Computed properties of MgNiAg4Si2S8 (Amm2)

This crystal was derived from MgAg2SiS4 (I-42m; itself a constructed crystal) by replacing 50% of the Mg by Zn in an ordered pattern, then replacing Zn by Ni.

Method
r2SCAN: meta-GGA DFT (VASP), gave the structure
PBEsol: plane-wave DFT (VASP), relaxed for itself
PET-OMat-S: machine-learned potential, relaxed for itself

Computing times, on virtual CPUs of a shared Intel Xeon server
Method | k-points | One run
r2SCAN (VASP) | 5×5×4 | not given
r2SCAN (GPAW) | 5×5×4 | 11 min on 8 CPUs
PBEsol (VASP) | 5×5×4 | not given
HSE06 (VASP) | 6×6×4 | not given
PET-OMat-S | n/a | under 1 s on 1 CPU
One run is the wall time to compute the 16-atom cell from scratch, at fixed geometry with those k-points, plus any analysis of its bands, orbitals and charges, which differs between methods. HSE06 (VASP) takes its exact exchange from every second k-point along each axis.

r2SCAN tends to overstate a metal's moments. The formation energy's elemental references include the S8 molecule. The spins were started parallel, and another order may lie lower.

Structure
The crystal is orthorhombic (Amm2). Its primitive cell in fractional coordinates:
a, b, c = 6.928, 6.928, 7.659 Å; α, β, γ = 90°, 90°, 64.84°
Ni 0.9879 0.9879 0
Mg 0.4944 0.4944 0.5
Si 0.4911 0.4911 0
Si 0.0141 0.0141 0.5
S 0.3616 0.8341 0
S 0.8853 0.3523 0.5
S 0.9082 0.9082 0.7288
S 0.3838 0.3838 0.2246
S 0.8341 0.3616 0
S 0.3523 0.8853 0.5
S 0.3838 0.3838 0.7754
S 0.9082 0.9082 0.2712
Ag 0.5238 0.9739 0.7679
Ag 0.9739 0.5238 0.2321
Ag 0.9739 0.5238 0.7679
Ag 0.5238 0.9739 0.2321

Properties
Property | Method and value
Formation energy (eV/atom) | r2SCAN gives −0.598, PBEsol gives −0.478, PET-OMat-S gives −0.468
Spin moment per atom (μB) | r2SCAN gives 0.12, PBEsol gives 0.10
Volume per atom (Å³) | r2SCAN gives 20.79, PBEsol gives 19.97, PET-OMat-S gives 21.09
Bulk modulus (GPa) | PET-OMat-S gives 54

It has no band gap in r2SCAN, and the states at the Fermi level are mainly Ni d and S p.

Stability
At 0 K, PET-OMat-S finds no imaginary vibration in a supercell of 64 atoms.